Relaxed structures: amorphous SiO2/HfO2 with an oxide layer of 75% Sc and 25% W

Each slab has the added oxide between SiO2 below and HfO2 above. Learned potentials melted, quenched and relaxed it. DFT then relaxed only its middle, for up to 12 steps.

A slab (Hf24O111Sc6Si24W2), relaxed in r2SCAN:
167
Lattice="10.5 0 0 0 10.5 0 0 0 29" pbc="T T F"
O 7.251 0.693 5.209
O 0.292 7.362 5.24
O 4.544 0.043 5.293
O 9.718 9.804 5.325
O 3.735 7.748 5.434
O 1.915 9.595 5.364
O 5.562 2.706 5.683
O 0.119 4.393 5.657
Si 5.759 1.071 5.846
Si 0.486 8.895 5.809
Si 3.477 9.357 5.815
Si 8.717 0.44 5.941
O 9.642 1.796 5.939
O 4.323 5.068 5.939
Si 0.344 5.976 6.136
Si 3.5 6.407 6.396
Si 5.507 4.121 6.554
O 1.92 6.02 6.614
Si 10.071 3.192 6.651
O 6.832 5.11 6.686
O 9.479 6.137 7.066
O 5.866 0.78 7.442
O 8.721 3.647 7.416
O 0.529 8.757 7.443
O 3.595 9.379 7.443
O 8.28 10.356 7.412
Si 8.234 5.179 7.553
O 4.152 6.838 7.823
O 6.113 8.684 7.829
O 0.654 3.058 7.868
O 5.189 3.599 8.062
Si 6.819 10.139 8.095
Si 4.563 8.34 8.247
O 0.574 0.648 8.439
Si 0.458 9.596 8.815
O 7.827 5.553 9.059
Si 0.531 2.121 9.152
Si 4.864 3.632 9.63
O 1.744 8.888 9.57
O 6.714 10.366 9.711
O 9.547 2.304 9.758
O 3.388 4.225 9.816
O 4.377 8.738 9.821
O 9.761 9.23 9.869
O 4.955 2.075 10.177
O 1.644 2.507 10.203
O 5.945 4.435 10.633
Si 7.25 5.534 10.574
Si 2.928 9.161 10.601
Si 6.127 1.091 10.731
Si 2.152 3.965 10.935
O 6.485 6.899 10.913
O 7.398 2.003 11.006
O 0.64 4.658 11.036
O 2.794 0.126 11.144
Si 8.999 1.967 11.235
Sc 6.248 8.762 11.337
Si 9.509 9.478 11.476
O 8.52 5.258 11.565
O 9.63 0.566 11.684
O 2.892 5.509 11.808
O 5.441 0.163 11.852
O 3.116 8.185 11.88
O 8.047 8.999 11.907
O 2.894 3.18 12.188
Si 9.934 4.576 12.159
O 9.488 3.019 12.332
Sc 3.555 1.302 12.467
O 0.152 8.841 12.465
Si 2.924 6.831 12.71
Sc 4.447 4.448 12.853
O 7.405 1.3 13.422
O 4.907 2.496 13.409
O 0.024 5.04 13.57
O 4.294 6.513 13.559
O 1.594 7.04 13.646
Si 0.488 8.245 13.936
O 2.758 1.304 14.446
O 9.952 0.502 14.462
O 9.559 7.674 14.562
O 5.658 4.414 14.742
O 3.117 4.464 14.737
W 8.193 0.732 14.801
O 8.255 5.015 15.049
O 1.318 9.181 15.01
Hf 4.038 2.731 15.143
Sc 1.212 5.154 15.17
O 7.256 9.81 15.361
O 4.683 8.598 15.475
Hf 1.11 0.888 15.64
Hf 4.687 6.146 15.596
O 6.67 6.983 15.645
O 0.528 3.108 15.779
W 8.647 6.582 15.855
O 8.087 2.077 16.02
O 2.659 6.647 16.005
Hf 6.936 3.853 16.304
Hf 3.009 8.535 16.442
O 5.131 1.877 16.529
O 10.302 6.246 16.575
Hf 6.31 8.723 16.867
O 2.362 10.389 16.998
O 5.148 4.66 17.082
O 10.445 0.443 17.229
O 2.223 2.25 17.235
O 8.254 7.9 17.244
O 7.93 5.306 17.35
Si 0.936 3.308 17.372
O 4.755 7.243 17.539
O 1.58 4.755 17.598
Hf 3.847 1.162 18.017
O 4.756 9.754 18.038
O 7.595 10.273 18.044
Sc 8.834 1.407 18.093
O 7.419 2.921 18.289
O 10.123 3.074 18.331
O 2.414 8.264 18.489
Sc 1.061 6.457 18.611
Hf 1.065 9.944 18.797
O 10.386 8.275 18.856
O 4.261 2.753 19.046
Hf 4.635 4.628 19.032
Hf 8.349 4.495 19.094
Hf 8.446 8.885 19.136
Hf 4.483 8.115 19.312
O 6.485 8.2 19.264
O 3.197 5.995 19.549
O 9.761 0.229 19.6
O 2.736 0.382 19.576
O 6.454 5.322 19.61
O 9.92 5.691 19.558
O 1.183 4.332 21.202
O 4.682 4.33 21.2
O 8.18 4.332 21.203
O 1.184 9.582 21.199
O 4.681 9.579 21.201
O 8.18 9.582 21.198
O 1.183 1.608 21.395
O 4.681 1.605 21.395
O 8.181 1.608 21.394
O 1.181 6.857 21.393
O 4.681 6.854 21.395
O 8.181 6.856 21.394
Hf 2.931 0.491 21.686
Hf 6.431 0.491 21.685
Hf 9.931 0.494 21.682
Hf 2.93 5.74 21.683
Hf 6.43 5.74 21.686
Hf 9.93 5.742 21.686
Hf 1.183 3.077 22.786
Hf 4.682 3.076 22.784
Hf 8.182 3.076 22.785
Hf 1.182 8.327 22.782
Hf 4.682 8.325 22.784
Hf 8.182 8.327 22.782
O 2.932 1.927 23.212
O 6.432 1.927 23.211
O 9.931 1.929 23.21
O 2.932 4.368 23.157
O 6.429 4.367 23.158
O 9.931 4.37 23.159
O 2.93 7.176 23.208
O 6.431 7.177 23.211
O 9.931 7.18 23.21
O 2.931 9.617 23.158
O 6.432 9.618 23.157
O 9.93 9.62 23.151

A slab (Hf24O111Sc6Si24W2), relaxed in r2SCAN:
167
Lattice="10.5 0 0 0 10.5 0 0 0 29" pbc="T T F"
O 6.674 5.241 5.197
O 9.338 4.465 5.337
O 5.724 2.921 5.441
O 8.583 6.984 5.426
O 5.652 0.36 5.57
O 0.932 2.723 5.713
O 3.814 4.537 5.652
O 0.122 8.522 5.668
O 7.84 9.416 5.665
Si 8.158 5.497 5.826
O 5.369 8.294 5.817
O 1.144 0.239 5.911
Si 5.435 4.437 5.895
O 3.397 1.702 6.004
O 3.029 6.829 6.033
Si 9.041 8.372 6.082
Si 5.002 1.686 6.187
Si 6.322 9.556 6.231
Si 0.051 3.935 6.291
Si 1.845 1.586 6.414
O 1.177 5.092 6.513
Si 1.333 9.261 6.515
Si 2.759 5.348 6.614
Si 4.019 7.942 6.649
O 2.973 9.179 6.558
O 5.596 4.886 7.458
O 8.157 5.403 7.454
O 5.412 1.902 7.732
O 9.838 3.473 7.686
O 8.956 8.503 7.704
O 6.14 9.698 7.848
O 1.737 1.59 8.033
O 4.577 7.365 8.085
O 0.969 8.95 8.072
O 3.217 5.222 8.197
Si 8.679 4.283 8.504
Si 4.744 5.787 8.511
Si 9.995 9.21 8.717
O 9.903 0.354 8.766
O 7.448 3.324 8.962
Si 6.238 2.24 9.099
Si 0.612 1.373 9.186
Si 5.722 9.931 9.383
O 4.131 10.326 9.538
O 6.611 0.768 9.749
O 0.083 2.635 9.978
O 9.188 4.764 9.957
O 5.43 5.966 9.97
O 1.53 0.608 10.229
O 5.197 2.887 10.153
O 10.277 8.574 10.21
O 5.968 8.612 10.27
Si 3.012 0.209 10.631
Si 9.991 3.745 10.982
Si 5.632 7.207 11.065
O 2.434 9.277 11.272
Si 0.795 8.8 11.465
O 3.539 1.42 11.571
Si 4.748 2.523 11.661
O 0.574 4.676 11.663
O 6.928 7.082 12.041
O 4.324 7.228 12.008
O 9.194 2.883 12.144
O 1.243 7.569 12.428
O 0.087 9.939 12.357
O 5.966 1.698 12.543
O 4.589 3.789 12.578
O 4.719 9.796 12.685
Sc 3.225 8.427 12.999
O 7.425 4.783 13.128
Sc 0.492 5.784 13.186
Si 7.634 6.347 13.295
O 9.223 6.744 13.42
Si 9.38 2.658 13.751
O 2.338 4.938 13.824
W 5.46 0.39 13.865
Sc 6.116 3.622 13.915
Si 0.409 10.366 13.875
O 10.308 1.348 14.095
O 2.013 10.365 14.198
O 10.226 3.96 14.313
O 6.984 10.241 14.54
O 8.019 2.384 14.614
O 4.535 1.827 14.669
O 5.083 5.415 14.708
O 7.252 6.897 14.831
O 3.091 7.508 14.846
O 10.174 9.303 14.889
W 3.381 5.761 14.963
O 4.562 9.955 15.306
Sc 9.22 7.393 15.443
O 0.523 6.296 15.555
Hf 2.922 0.907 15.806
O 6.736 4.085 15.836
O 1.935 2.594 15.96
Hf 0.721 4.108 16.085
O 2.652 5.247 16.533
Hf 6.326 9.585 16.498
Hf 7.648 2.599 16.73
Hf 6.568 5.938 16.665
O 8.209 8.831 16.735
Sc 10.039 9.958 16.771
O 6.208 1.111 16.944
O 5.424 7.808 16.895
O 9.515 3.546 16.953
O 1.437 10.456 16.996
O 8.599 6.288 17.142
O 9.029 1.037 17.361
Hf 1.414 6.834 17.386
O 4.961 5.13 17.485
O 3.733 0.645 17.688
O 10.469 8.132 17.668
O 0.692 5.136 18.048
O 2.895 8.021 18.148
O 7.34 4.221 18.316
O 6.407 9.535 18.601
Sc 2.439 9.898 18.613
Hf 8.458 7.864 18.705
Hf 9.331 4.62 18.756
O 6.724 6.797 18.847
Hf 5.323 0.934 18.996
Hf 4.967 7.888 18.957
O 7.105 1.842 19.132
Hf 5.482 4.529 19.232
Hf 8.819 1.071 19.329
O 4.55 2.765 19.569
O 9.23 9.624 19.59
O 9.611 2.842 19.695
O 9.332 6.374 19.709
O 4.161 9.753 19.731
O 4.327 6.168 19.768
O 0.359 1.002 21.363
O 5.607 0.993 21.358
O 0.353 4.51 21.36
O 5.601 4.496 21.353
O 0.361 8.016 21.37
O 5.609 7.991 21.361
O 3.072 4.499 21.546
O 3.078 1 21.555
O 8.328 1 21.559
O 8.325 4.506 21.553
O 3.079 8.002 21.558
O 8.331 8.004 21.565
Hf 4.189 2.75 21.835
Hf 9.438 2.755 21.84
Hf 4.192 6.249 21.836
Hf 9.443 6.254 21.849
Hf 4.194 9.75 21.842
Hf 9.447 9.755 21.854
Hf 1.605 1.003 22.948
Hf 6.854 0.998 22.946
Hf 1.604 4.503 22.943
Hf 6.85 4.499 22.941
Hf 6.855 7.997 22.95
Hf 1.61 8.004 22.953
O 5.553 2.749 23.312
O 0.304 2.762 23.314
O 5.557 6.242 23.315
O 0.312 6.258 23.323
O 5.559 9.746 23.319
O 0.31 9.762 23.334
O 2.748 2.754 23.365
O 7.995 2.751 23.365
O 2.754 6.249 23.364
O 8 6.247 23.374
O 2.754 9.755 23.37
O 8 9.751 23.376

A slab (Hf24O111Sc6Si24W2), relaxed in r2SCAN:
167
Lattice="10.5 0 0 0 10.5 0 0 0 29" pbc="T T F"
O 9.456 5.36 5.113
O 6.75 5.894 5.134
O 4.896 7.964 5.108
O 4.37 0.25 5.409
O 0.571 7.324 5.409
O 1.628 4.806 5.495
O 2.514 9.02 5.51
O 4.18 5.397 5.566
Si 5.356 6.507 5.728
Si 0.357 5.767 5.848
Si 4.083 9.208 5.833
O 6.089 2.103 5.875
O 3.513 2.834 5.854
Si 8.049 5.33 5.939
O 0.042 10.028 5.863
Si 1.043 8.726 6.069
Si 4.574 1.642 6.227
Si 3.06 4.377 6.167
O 7.927 3.803 6.448
O 8.487 1.21 6.644
Si 7.349 2.369 6.856
Si 9.803 0.37 7.067
O 8.207 6.273 7.26
O 5.62 6.753 7.31
O 4.476 9.098 7.414
O 0.142 5.611 7.469
O 1.114 8.47 7.662
O 4.504 1.344 7.832
O 0.369 1.413 7.771
O 2.906 4.525 7.791
Si 4.758 7.742 8.248
O 9.441 9.755 8.195
O 6.78 2.412 8.392
Si 9.351 6.058 8.374
O 3.315 7.041 8.414
Si 0.017 8.71 8.819
Si 2.993 5.576 9.03
Si 5.525 1.592 9.083
O 9.658 7.387 9.177
Si 0.568 2.045 9.264
O 8.68 4.915 9.301
O 5.572 8.017 9.61
O 5.886 0.101 9.68
O 1.491 3.308 9.716
O 9.552 2.419 9.75
O 1.53 5.794 9.757
O 1.281 0.935 10.175
O 3.957 5.06 10.206
O 5.003 2.423 10.32
O 0.535 9.069 10.307
Si 9.001 3.819 10.405
Si 5.387 9.331 10.521
Si 1.242 4.555 10.744
O 3.788 9.354 10.922
Si 0.663 10.389 11.205
O 10.233 4.432 11.258
O 7.937 3.374 11.513
Sc 4.381 3.688 11.582
O 2.114 7.522 11.922
O 9.883 0.44 11.957
O 6.026 9.144 11.999
O 1.983 4.96 12.186
Si 2.937 8.862 12.173
O 2.956 2.607 12.339
O 7.009 0.923 12.351
O 1.846 10.105 12.368
Hf 8.662 1.871 12.614
Si 1.493 6.356 12.839
O 10.443 6.476 13.133
Si 6.052 10.386 13.066
O 4.674 0.53 13.546
Sc 2.842 1.21 13.486
O 3.643 8.605 13.647
O 10.039 2.846 13.705
O 5.33 3.995 13.672
O 7.542 2.317 14.44
O 2.183 6.641 14.374
O 6.841 9.799 14.392
O 7.766 5.092 14.845
Sc 9.593 5.953 14.765
O 8.65 7.796 14.806
O 9.419 0.131 14.872
W 6.607 3.732 14.88
Si 2.727 8.171 14.922
Si 0.387 2.889 15.039
O 1.583 1.766 15.06
O 0.718 4.483 15.245
O 1.724 9.379 15.196
W 8.261 9.362 15.459
Sc 0.597 0.154 16.177
Hf 1.932 5.704 16.348
O 10.068 2.41 16.38
O 3.185 7.548 16.36
O 0.006 6.623 16.48
O 6.124 3.494 16.596
O 7.138 9.157 16.926
O 9.672 9.28 16.911
O 2.887 4.199 17.046
O 1.237 1.211 18.092
Hf 10.265 7.797 18.138
O 1.427 9.087 18.177
O 4.731 9.388 18.242
O 8.234 1.349 18.264
O 1.662 6.526 18.276
O 4.872 6.776 18.302
O 4.747 1.816 18.398
Hf 9.964 2.531 18.351
O 8.254 7.077 18.359
Sc 6.625 2.693 18.47
Sc 2.866 2.761 18.454
Hf 6.413 8.14 18.456
Hf 3.182 8.115 18.551
O 8.697 4.035 18.654
O 0.924 3.747 19
O 6.411 4.363 19.592
Hf 8.196 5.606 19.742
O 9.908 9.404 19.703
Hf 1.287 0.026 19.765
Hf 4.749 0.334 19.754
O 3.309 4.269 19.806
O 6.688 9.522 19.844
Hf 8.33 0.181 19.88
Hf 1.546 5.356 19.894
Hf 4.85 5.519 19.865
O 10.143 6.42 20.093
O 3.05 9.512 20.062
O 10.065 1.495 20.249
O 2.946 1.494 20.251
O 6.563 1.537 20.301
O 3.113 6.837 20.305
O 6.548 6.835 20.305
O 1.314 0.371 21.93
O 4.824 0.371 21.931
O 8.315 0.37 21.934
O 1.314 5.622 21.93
O 4.821 5.622 21.932
O 8.314 5.619 21.934
O 1.313 2.895 22.123
O 4.816 2.896 22.125
O 8.313 2.894 22.131
O 1.315 8.146 22.122
O 4.818 8.146 22.126
O 8.316 8.145 22.128
Hf 3.066 1.782 22.414
Hf 6.564 1.779 22.419
Hf 10.063 1.78 22.417
Hf 3.066 7.032 22.414
Hf 6.567 7.029 22.418
Hf 10.065 7.031 22.416
Hf 1.315 4.366 23.512
Hf 4.816 4.366 23.514
Hf 8.314 4.365 23.517
Hf 1.317 9.616 23.513
Hf 4.819 9.616 23.515
Hf 8.317 9.615 23.517
O 3.067 0.408 23.883
O 6.566 0.406 23.893
O 10.066 0.408 23.889
O 3.063 3.218 23.938
O 6.562 3.215 23.945
O 10.066 3.217 23.942
O 3.064 5.658 23.884
O 6.565 5.656 23.891
O 10.063 5.658 23.888
O 3.066 8.468 23.939
O 6.567 8.465 23.944
O 10.068 8.467 23.94

A slab (Hf24O111Sc6Si24W2), relaxed in r2SCAN:
167
Lattice="10.5 0 0 0 10.5 0 0 0 29" pbc="T T F"
O 3.771 7.743 5.112
O 9.585 5.311 5.215
O 9.465 2.635 5.338
O 9.933 0.17 5.39
O 1.26 6.575 5.389
O 5.697 9.625 5.392
O 1.648 9.165 5.49
O 7.476 1.032 5.753
Si 2.315 7.725 5.808
O 9.752 8.157 5.768
O 6.062 6.858 5.883
Si 5.131 8.196 5.899
Si 10.224 6.617 5.953
Si 9.016 1.282 6.106
O 4.958 1.707 6.089
Si 9.757 3.975 6.144
Si 0.182 9.459 6.106
Si 6.038 0.501 6.215
O 5.662 4.224 6.457
O 0.708 3.971 6.861
Si 4.71 3.021 7.027
O 3.136 3.356 7.055
Si 5.891 5.716 7.057
O 8.655 4.036 7.332
O 2.402 7.455 7.418
O 9.818 6.382 7.525
O 4.741 8.423 7.47
O 9.345 1.273 7.727
O 0.458 9.829 7.682
O 6.136 0.165 7.775
Si 1.774 3.389 7.926
O 4.539 5.926 7.949
O 7.151 5.95 8.046
Si 8.667 5.42 8.166
Si 3.788 7.325 8.225
O 1.317 1.88 8.357
Si 0.189 0.711 8.515
O 5.104 2.772 8.571
O 1.706 4.232 9.341
Si 6.566 10.35 9.326
O 9.018 5.289 9.703
O 8.079 9.96 9.665
O 3.618 7.567 9.807
O 5.592 9.208 9.946
O 0.286 0.169 10.018
O 3.016 10.083 10.01
Si 5.639 2.62 10.078
O 6.186 1.133 10.256
O 6.833 3.645 10.501
Si 4.122 8.953 10.509
Si 1.249 4.33 10.917
Si 1.666 10.273 10.867
O 4.431 2.864 11.145
Si 9.285 6.038 11.111
O 9.146 7.609 11.215
Sc 9.243 9.565 11.199
O 0.423 3.022 11.431
O 0.334 5.582 11.396
O 1.136 8.953 11.612
O 2.591 4.561 11.83
O 1.835 0.955 11.943
Si 6.889 4.376 11.958
O 5.411 5.095 12.089
O 8.166 5.342 12.109
O 4.076 8.942 12.125
Si 4.121 4.077 12.188
O 9.685 0.728 12.315
Si 0.437 1.718 12.441
O 7.013 8.685 13.05
O 6.978 3.231 13.125
Sc 2.216 8.647 13.269
O 3.953 3.711 13.737
Sc 5.124 9.811 13.769
O 0.868 2.183 13.948
O 2.614 6.75 13.956
O 3.3 10.205 14.199
Sc 2.121 3.929 14.402
Si 6.822 2.48 14.529
O 5.719 1.235 14.635
O 4.984 7.861 14.627
O 0.939 9.4 14.599
W 7.334 7.97 14.657
O 9.071 8.074 14.946
O 8.162 1.716 15.051
O 7.062 6.251 15.079
Hf 1.897 0.67 15.288
W 3.7 6.822 15.45
O 2.644 2.57 15.608
O 6.684 9.33 15.689
O 6.313 3.404 15.794
O 2.401 5.255 16.018
Sc 0.022 8.794 16.256
Sc 4.479 2.215 16.359
O 4.84 5.699 16.433
Hf 7.468 0.594 16.509
O 2.938 7.968 16.492
O 3.348 0.576 16.767
O 8.923 4.859 16.818
O 0.815 0.069 16.91
Hf 6.951 5.107 16.907
O 8.936 9.886 17.041
O 5.762 0.971 17.597
Hf 3.055 4.925 17.898
O 0.26 7.51 17.938
O 3.656 3.045 18.034
O 8.258 1.657 18.104
O 7.804 6.721 18.211
O 0.737 2.089 18.287
Hf 9.701 5.747 18.362
Hf 9.902 0.476 18.543
Hf 2.483 0.99 18.557
O 6.679 4.068 18.583
O 3.996 6.424 18.737
O 1.232 4.857 18.817
Si 5.617 0.319 19.094
O 6.472 9.443 19.108
O 1.266 10.07 19.342
O 4.102 10.196 19.327
Hf 7.721 2.861 19.687
O 9.298 4.212 19.653
O 9.286 9.413 19.716
Hf 4.24 8.018 19.82
Hf 7.726 8.013 19.782
Hf 0.626 3.195 19.926
Hf 0.587 8.289 19.861
O 6.138 1.441 20.164
O 9.559 1.741 20.3
O 2.302 2.002 20.317
O 9.506 6.911 20.277
O 5.958 7.165 20.39
O 2.38 7.477 20.354
O 0.678 2.994 21.967
O 4.184 2.993 21.961
O 7.682 2.994 21.964
O 0.683 8.245 21.977
O 4.185 8.246 21.977
O 7.686 8.248 21.979
O 0.682 0.467 22.165
O 4.183 0.466 22.164
O 7.683 0.467 22.172
O 0.684 5.719 22.165
O 4.184 5.719 22.16
O 7.683 5.722 22.166
Hf 2.433 1.583 22.448
Hf 5.932 1.582 22.449
Hf 9.432 1.585 22.453
Hf 2.434 6.836 22.458
Hf 5.933 6.837 22.457
Hf 9.434 6.837 22.459
Hf 4.183 4.246 23.546
Hf 7.681 4.246 23.549
Hf 0.682 4.248 23.551
Hf 0.682 9.501 23.56
Hf 4.182 9.501 23.561
Hf 7.683 9.499 23.564
O 2.434 2.955 23.917
O 5.931 2.952 23.918
O 9.429 2.954 23.924
O 2.433 8.207 23.931
O 5.934 8.204 23.933
O 9.435 8.207 23.935
O 5.929 0.148 23.985
O 9.434 0.15 23.986
O 2.432 0.15 23.982
O 2.434 5.395 23.979
O 5.93 5.394 23.979
O 9.432 5.395 23.979

A slab (Hf24O111Sc6Si24W2), relaxed in r2SCAN:
167
Lattice="10.5 0 0 0 10.5 0 0 0 29" pbc="T T F"
O 0.125 0.099 5.097
O 0.422 7.996 5.154
O 2.744 9.601 5.304
O 8.546 9.056 5.401
O 8.246 1.367 5.521
Si 1.164 9.407 5.562
O 7.656 3.997 5.705
O 8.871 6.288 5.664
Si 9.131 0.048 5.803
Si 9.46 7.758 5.884
O 6.388 6.367 6.241
O 4.395 0.877 6.253
O 4.925 8.612 6.319
Si 7.702 5.45 6.44
Si 7.792 2.586 6.511
Si 3.871 9.848 6.489
O 3.899 6.18 6.961
Si 5.206 7.167 7.002
O 3.931 3.467 7.065
O 6.352 2.299 7.164
O 1.158 9.436 7.174
Si 4.771 2.083 7.297
O 9.299 10.493 7.433
O 9.624 7.905 7.52
O 8.867 2.793 7.722
Si 3.706 4.853 7.897
O 7.91 5.144 8.046
Si 10.282 9.322 7.98
O 3.472 9.816 8.076
O 2.251 5.004 8.595
O 5.641 7.363 8.566
O 4.45 1.598 8.81
Si 8.786 3.986 8.833
O 10.25 4.561 9.073
O 4.817 4.957 9.105
Si 3.898 0.194 9.373
O 10.382 9.429 9.545
Si 1.228 4.427 9.682
O 1.53 2.836 9.842
Si 5.242 6.371 9.797
O 8.176 3.368 10.218
O 2.557 0.432 10.278
O 5.045 10.115 10.357
O 4.003 6.895 10.703
O 6.494 6.202 10.789
Si 1.786 1.715 10.939
O 1.401 5.229 11.053
O 9.162 6.122 11.137
Sc 0.433 9.686 11.304
O 1.776 8.186 11.351
O 0.537 1.099 11.689
Si 8.367 3.217 11.809
Si 7.728 6.019 11.772
O 6.957 9.009 11.768
Sc 0.407 6.6 11.943
Si 3.237 7.691 11.889
Si 5.489 9.742 11.878
O 2.835 2.363 12.04
O 9.88 3.578 12.282
O 9.625 8.518 12.325
O 4.277 8.806 12.432
O 7.519 4.515 12.461
O 7.882 1.923 12.589
Si 8.093 8.541 12.857
O 5.669 0.416 12.974
O 5.17 3.529 13.128
O 2.707 6.894 13.195
O 7.669 6.947 13.151
W 3.554 3.046 13.557
Si 10.34 3.886 13.79
O 0.313 5.479 13.831
O 7.974 9.492 14.146
Hf 7.224 0.832 14.158
O 2.712 4.428 14.217
O 0.744 2.62 14.283
Sc 6.692 4.444 14.42
O 3.693 1.866 14.88
O 9.127 4.093 14.891
Sc 2.042 6.261 14.865
O 0.551 10.389 14.852
O 5.097 5.228 15.074
O 9.066 1.497 15.239
Si 0.206 1.416 15.303
O 6.61 2.578 15.277
O 10.367 7.767 15.277
Hf 9.563 6.029 15.902
O 6.148 0.057 16.008
O 5.916 7.52 15.964
Si 0.422 9.171 15.961
O 7.609 5.233 16.289
Si 4.944 6.243 16.284
Sc 4.917 1.521 16.421
O 1.927 8.833 16.431
Sc 8.221 2.901 16.481
O 0.836 5.395 16.517
O 3.308 6.429 16.476
O 0.819 1.783 16.75
O 9.992 9.656 17.216
Hf 6.253 8.943 17.26
O 3.547 0.612 17.6
O 8.302 1.251 17.772
O 5.326 5.652 17.763
O 9.181 6.733 17.767
O 5.892 2.612 17.934
O 3.114 3.745 17.942
O 4.53 8.39 17.92
Hf 2.168 5.573 18.093
O 8.404 3.851 18.3
Hf 2.686 9.196 18.283
Hf 2.189 1.925 18.392
Hf 7.381 5.697 18.382
O 1.455 7.492 18.733
O 6.81 7.662 18.802
Hf 9.929 0.266 18.931
O 1.406 0.015 19.044
O 6.302 10.361 18.981
W 6.921 1.509 19.103
O 0.379 2.234 19.271
O 0.652 5.131 19.31
Hf 4.681 3.813 19.573
Hf 10.113 7.22 19.556
Hf 9.785 3.783 19.729
Hf 4.947 7.189 19.695
O 3.499 5.632 19.843
O 9.316 9.054 19.844
O 3.313 2.325 20.049
O 6.096 5.316 19.974
O 8.54 1.807 20.106
O 8.753 5.687 20.107
O 3.524 8.688 20.098
O 6.028 2.354 20.376
O 4.668 0.295 21.749
O 9.92 0.297 21.761
O 4.668 3.802 21.754
O 9.919 3.799 21.762
O 4.667 7.295 21.751
O 9.92 7.293 21.761
O 2.141 0.295 21.947
O 2.138 3.799 21.941
O 2.137 7.293 21.947
O 7.392 0.296 21.951
O 7.393 3.797 21.951
O 7.392 7.297 21.953
Hf 3.257 2.048 22.229
Hf 8.51 2.046 22.241
Hf 3.258 5.546 22.233
Hf 8.51 5.548 22.245
Hf 3.255 9.044 22.231
Hf 8.508 9.047 22.243
Hf 0.675 0.295 23.342
Hf 5.918 0.295 23.335
Hf 0.676 3.796 23.342
Hf 5.922 3.797 23.338
Hf 0.673 7.294 23.345
Hf 5.917 7.296 23.339
O 4.625 2.047 23.703
O 9.879 2.046 23.716
O 4.623 5.555 23.712
O 9.877 5.552 23.721
O 4.625 9.048 23.704
O 9.881 9.048 23.714
O 1.822 2.049 23.758
O 7.066 2.046 23.762
O 1.822 5.542 23.765
O 7.065 5.545 23.767
O 1.823 9.043 23.764
O 7.066 9.047 23.767
